Relaxed structures from a DFT study of the reaction H(g) + H* → H2(g) (abstraction by a radical) at a surface N atom on H-covered GaN(000-1)

They can include metastable forms and reference structures, such as a clean host or a free molecule. Learned potentials proposed many of the starting structures, and made any amorphous part.

A slab (Ga48H27N51), relaxed in r2SCAN+rVV10 with the first 45 atoms held:
126
Lattice="11.0051 0 0 -5.5026 9.5307 0 0 0 25" pbc="T T F"
H 0.884 0.057 6
H 2.359 0.795 6
H 7.762 2.325 6
H 6.386 3.234 6
H 7.861 3.972 6
H 2.26 5.502 6
H 0.884 6.411 6
H 2.359 7.149 6
H -3.243 8.679 6
N 1.834 0 6.337
N 7.337 3.177 6.337
N 1.834 6.354 6.337
H 7.337 0 6.707
H -0.917 1.588 6.707
H 4.586 1.588 6.707
H 1.834 3.177 6.707
H -0.917 4.765 6.707
H 4.585 4.765 6.707
H -3.668 6.354 6.707
H -0.917 7.942 6.707
H 4.585 7.942 6.707
Ga 1.834 0 8.277
Ga 7.337 0 8.277
Ga -0.917 1.588 8.277
Ga 4.586 1.588 8.277
Ga 1.834 3.177 8.277
Ga 7.337 3.177 8.277
Ga -0.917 4.765 8.277
Ga 4.585 4.765 8.277
Ga -3.668 6.354 8.277
Ga 1.834 6.354 8.277
Ga -0.917 7.942 8.277
Ga 4.585 7.942 8.277
N 3.668 0 8.915
N 9.171 0 8.915
N 0.917 1.588 8.915
N 6.42 1.588 8.915
N -1.834 3.177 8.915
N 3.668 3.177 8.915
N 0.917 4.765 8.915
N 6.42 4.765 8.915
N -1.834 6.354 8.915
N 3.668 6.354 8.915
N -4.585 7.942 8.915
N 0.917 7.942 8.915
Ga 9.171 0 10.849
Ga 3.668 3.177 10.849
Ga -1.834 6.354 10.849
Ga 3.664 0 10.863
Ga 0.92 1.584 10.863
Ga 6.422 1.593 10.863
Ga 9.166 3.177 10.863
Ga 0.92 4.77 10.863
Ga 6.422 4.761 10.863
Ga 3.664 6.354 10.863
Ga -4.583 7.946 10.863
Ga 0.92 7.938 10.863
N 1.834 0 11.516
N 7.336 0 11.503
N -0.917 1.589 11.503
N 4.586 1.588 11.503
N 1.834 3.177 11.503
N 7.337 3.177 11.516
N -0.917 4.765 11.503
N 4.586 4.766 11.503
N -3.669 6.354 11.503
N 1.834 6.354 11.516
N -0.917 7.942 11.503
N 4.586 7.942 11.503
Ga 7.327 0 13.443
Ga -0.912 1.597 13.443
Ga 4.591 1.579 13.443
Ga 1.824 3.177 13.443
Ga -0.912 4.756 13.443
Ga 4.591 4.774 13.443
Ga 7.327 6.354 13.443
Ga 4.591 7.933 13.443
Ga -0.912 7.951 13.443
Ga 1.834 0 13.466
Ga 7.337 3.177 13.466
Ga 1.834 6.354 13.466
N 3.676 0 14.1
N 9.171 0 14.093
N 0.913 1.595 14.1
N 6.416 1.582 14.1
N -1.826 3.177 14.1
N 3.668 3.177 14.093
N 0.913 4.758 14.1
N 6.416 4.772 14.1
N -1.834 6.354 14.093
N 3.676 6.354 14.1
N 0.913 7.949 14.1
N 6.416 7.936 14.1
Ga 9.171 0 16.009
Ga 3.668 3.177 16.009
Ga -1.834 6.354 16.009
Ga 3.593 0 16.055
Ga 0.955 1.523 16.055
Ga 6.458 1.654 16.055
Ga 9.095 3.177 16.054
Ga 6.457 4.7 16.055
Ga 0.955 4.831 16.055
Ga 3.593 6.354 16.055
Ga 0.955 7.877 16.055
Ga -4.548 8.007 16.055
N 7.335 0 16.637
N -0.916 1.59 16.637
N 4.587 1.587 16.637
N 1.832 3.177 16.637
N -0.916 4.763 16.637
N 4.586 4.767 16.637
N 7.335 6.353 16.637
N -0.916 7.944 16.637
N 4.586 7.94 16.637
N 1.834 0 16.694
N 7.337 3.177 16.694
N 1.834 6.353 16.694
H 7.356 0 17.656
H 4.576 1.605 17.656
H 10.078 1.572 17.656
H 1.853 3.177 17.657
H 4.576 4.749 17.656
H -0.927 4.781 17.656
H -3.649 6.353 17.657
H -0.926 7.926 17.656
H 4.576 7.958 17.656

A slab (Ga48H28N51, net moment 1 μB), relaxed in r2SCAN+rVV10 with the first 45 atoms held:
127
Lattice="11.0051 0 0 -5.5026 9.5307 0 0 0 25" pbc="T T F"
H 0.884 0.057 6
H 2.359 0.795 6
H 7.762 2.325 6
H 6.386 3.234 6
H 7.861 3.972 6
H 2.26 5.502 6
H 0.884 6.411 6
H 2.359 7.149 6
H -3.243 8.679 6
N 1.834 0 6.337
N 7.337 3.177 6.337
N 1.834 6.354 6.337
H 7.337 0 6.707
H -0.917 1.588 6.707
H 4.586 1.588 6.707
H 1.834 3.177 6.707
H -0.917 4.765 6.707
H 4.585 4.765 6.707
H -3.668 6.354 6.707
H -0.917 7.942 6.707
H 4.585 7.942 6.707
Ga 1.834 0 8.277
Ga 7.337 0 8.277
Ga -0.917 1.588 8.277
Ga 4.586 1.588 8.277
Ga 1.834 3.177 8.277
Ga 7.337 3.177 8.277
Ga -0.917 4.765 8.277
Ga 4.585 4.765 8.277
Ga -3.668 6.354 8.277
Ga 1.834 6.354 8.277
Ga -0.917 7.942 8.277
Ga 4.585 7.942 8.277
N 3.668 0 8.915
N 9.171 0 8.915
N 0.917 1.588 8.915
N 6.42 1.588 8.915
N -1.834 3.177 8.915
N 3.668 3.177 8.915
N 0.917 4.765 8.915
N 6.42 4.765 8.915
N -1.834 6.354 8.915
N 3.668 6.354 8.915
N -4.585 7.942 8.915
N 0.917 7.942 8.915
Ga 9.171 0 10.85
Ga 0.916 1.578 10.862
Ga 6.429 1.593 10.862
Ga 3.668 3.177 10.852
Ga 9.167 3.177 10.866
Ga 0.916 4.776 10.862
Ga 6.429 4.761 10.862
Ga -1.834 6.354 10.85
Ga 3.66 6.36 10.862
Ga -4.584 7.945 10.866
Ga 0.919 7.939 10.866
Ga -1.842 9.524 10.862
N 1.834 0 11.519
N 7.337 0 11.505
N -0.917 1.588 11.505
N 4.589 1.582 11.493
N 1.826 3.177 11.493
N 7.337 3.177 11.519
N -0.917 4.766 11.505
N 4.589 4.772 11.493
N -3.668 6.353 11.505
N 1.834 6.354 11.519
N -0.918 7.942 11.505
N 4.585 7.943 11.505
Ga 4.612 1.541 13.44
Ga -0.917 1.596 13.448
Ga 1.779 3.177 13.44
Ga -0.917 4.758 13.448
Ga 4.613 4.812 13.441
Ga 7.33 6.357 13.448
Ga -0.911 7.946 13.448
Ga 4.592 7.938 13.448
Ga 1.828 9.527 13.448
Ga 1.835 0.002 13.473
Ga 7.335 3.177 13.473
Ga 1.835 6.352 13.473
N 3.668 3.177 13.85
N 9.171 0 14.095
N 0.91 1.596 14.105
N 6.417 1.579 14.105
N -1.827 3.177 14.097
N 0.91 4.758 14.105
N 6.417 4.775 14.105
N -1.834 6.354 14.095
N 3.678 6.356 14.105
N 0.914 7.948 14.097
N 6.416 7.937 14.097
N -1.825 9.528 14.105
Ga 9.171 0 16.014
Ga -1.834 6.354 16.014
Ga 3.594 0.027 16.063
Ga 0.977 1.537 16.062
Ga 6.434 1.666 16.062
Ga 9.098 3.177 16.057
Ga 6.434 4.689 16.063
Ga 0.977 4.816 16.063
Ga 3.595 6.327 16.064
Ga 0.954 7.88 16.056
Ga -4.549 8.005 16.056
N 7.331 0.006 16.631
N -0.909 1.59 16.631
N -0.909 4.764 16.631
N 7.331 6.348 16.631
N 4.583 7.935 16.631
N -0.919 7.95 16.631
N 7.339 3.177 16.678
N 1.833 6.356 16.678
N -3.67 9.529 16.679
N 4.615 1.538 16.781
N 1.776 3.177 16.781
N 4.615 4.816 16.782
Ga 3.668 3.177 17.334
H 7.354 0.004 17.651
H 4.811 1.198 17.726
H 10.083 1.571 17.651
H 1.383 3.177 17.726
H -0.922 4.783 17.651
H 4.811 5.156 17.727
H -3.651 6.351 17.651
H -0.929 7.929 17.651
H 4.574 7.956 17.651
H 3.669 3.176 18.907

A slab (Ga48H26N51, net moment 1 μB), relaxed in r2SCAN+rVV10 with the first 45 atoms held:
125
Lattice="11.0051 0 0 -5.5026 9.5307 0 0 0 25" pbc="T T F"
H 0.884 0.057 6
H 2.359 0.795 6
H 7.762 2.325 6
H 6.386 3.234 6
H 7.861 3.972 6
H 2.26 5.502 6
H 0.884 6.411 6
H 2.359 7.149 6
H -3.243 8.679 6
N 1.834 0 6.337
N 7.337 3.177 6.337
N 1.834 6.354 6.337
H 7.337 0 6.707
H -0.917 1.588 6.707
H 4.586 1.588 6.707
H 1.834 3.177 6.707
H -0.917 4.765 6.707
H 4.585 4.765 6.707
H -3.668 6.354 6.707
H -0.917 7.942 6.707
H 4.585 7.942 6.707
Ga 1.834 0 8.277
Ga 7.337 0 8.277
Ga -0.917 1.588 8.277
Ga 4.586 1.588 8.277
Ga 1.834 3.177 8.277
Ga 7.337 3.177 8.277
Ga -0.917 4.765 8.277
Ga 4.585 4.765 8.277
Ga -3.668 6.354 8.277
Ga 1.834 6.354 8.277
Ga -0.917 7.942 8.277
Ga 4.585 7.942 8.277
N 3.668 0 8.915
N 9.171 0 8.915
N 0.917 1.588 8.915
N 6.42 1.588 8.915
N -1.834 3.177 8.915
N 3.668 3.177 8.915
N 0.917 4.765 8.915
N 6.42 4.765 8.915
N -1.834 6.354 8.915
N 3.668 6.354 8.915
N -4.585 7.942 8.915
N 0.917 7.942 8.915
Ga 9.171 0 10.849
Ga -1.834 6.354 10.849
Ga 3.663 -0.001 10.863
Ga 0.92 1.585 10.865
Ga 6.423 1.593 10.862
Ga 3.667 3.177 10.85
Ga 9.166 3.177 10.863
Ga 0.92 4.769 10.865
Ga 6.423 4.761 10.862
Ga 3.663 6.354 10.862
Ga -4.584 7.946 10.863
Ga 0.919 7.938 10.863
N 1.834 -0.001 11.516
N 7.336 0 11.502
N -0.918 1.589 11.502
N 4.586 1.587 11.5
N 1.834 3.177 11.507
N 7.337 3.177 11.517
N -0.918 4.765 11.502
N 4.586 4.767 11.5
N -3.669 6.354 11.502
N 1.834 6.354 11.516
N -0.917 7.942 11.503
N 4.585 7.942 11.503
Ga 7.326 0.001 13.443
Ga -0.917 1.597 13.443
Ga 4.594 1.576 13.439
Ga -0.916 4.757 13.444
Ga 4.594 4.778 13.439
Ga 7.326 6.353 13.443
Ga 4.59 7.934 13.444
Ga -0.913 7.951 13.444
Ga 1.825 3.177 13.453
Ga 7.336 3.177 13.468
Ga 1.835 6.358 13.466
Ga -3.667 9.526 13.466
N 3.676 0 14.1
N 9.169 -0.001 14.095
N 0.909 1.588 14.094
N 6.417 1.581 14.101
N -1.827 3.177 14.101
N 3.68 3.177 14.079
N 0.909 4.766 14.095
N 6.417 4.773 14.101
N -1.836 6.355 14.095
N 3.676 6.354 14.1
N 6.415 7.933 14.099
N 0.912 7.951 14.099
Ga 3.682 3.177 16.005
Ga -1.839 6.357 16.012
Ga 3.664 9.528 16.011
Ga 3.59 0.003 16.056
Ga 0.944 1.506 16.068
Ga 6.457 1.654 16.057
Ga 9.097 3.177 16.058
Ga 6.457 4.7 16.057
Ga 0.944 4.849 16.069
Ga 3.59 6.352 16.056
Ga 0.95 7.884 16.055
Ga -4.552 8.002 16.055
N 1.822 3.177 16.443
N 7.332 0.002 16.639
N 4.587 1.586 16.638
N 10.082 1.586 16.642
N -0.924 4.768 16.642
N 4.587 4.768 16.638
N 7.332 6.352 16.639
N -0.92 7.947 16.637
N 4.583 7.938 16.637
N 7.337 3.177 16.692
N 1.832 6.365 16.695
N -3.67 9.52 16.695
H 7.352 0 17.658
H 4.571 1.609 17.658
H 10.071 1.571 17.662
H 4.57 4.746 17.658
H -0.935 4.783 17.662
H -3.653 6.354 17.658
H -0.929 7.929 17.656
H 4.573 7.956 17.656
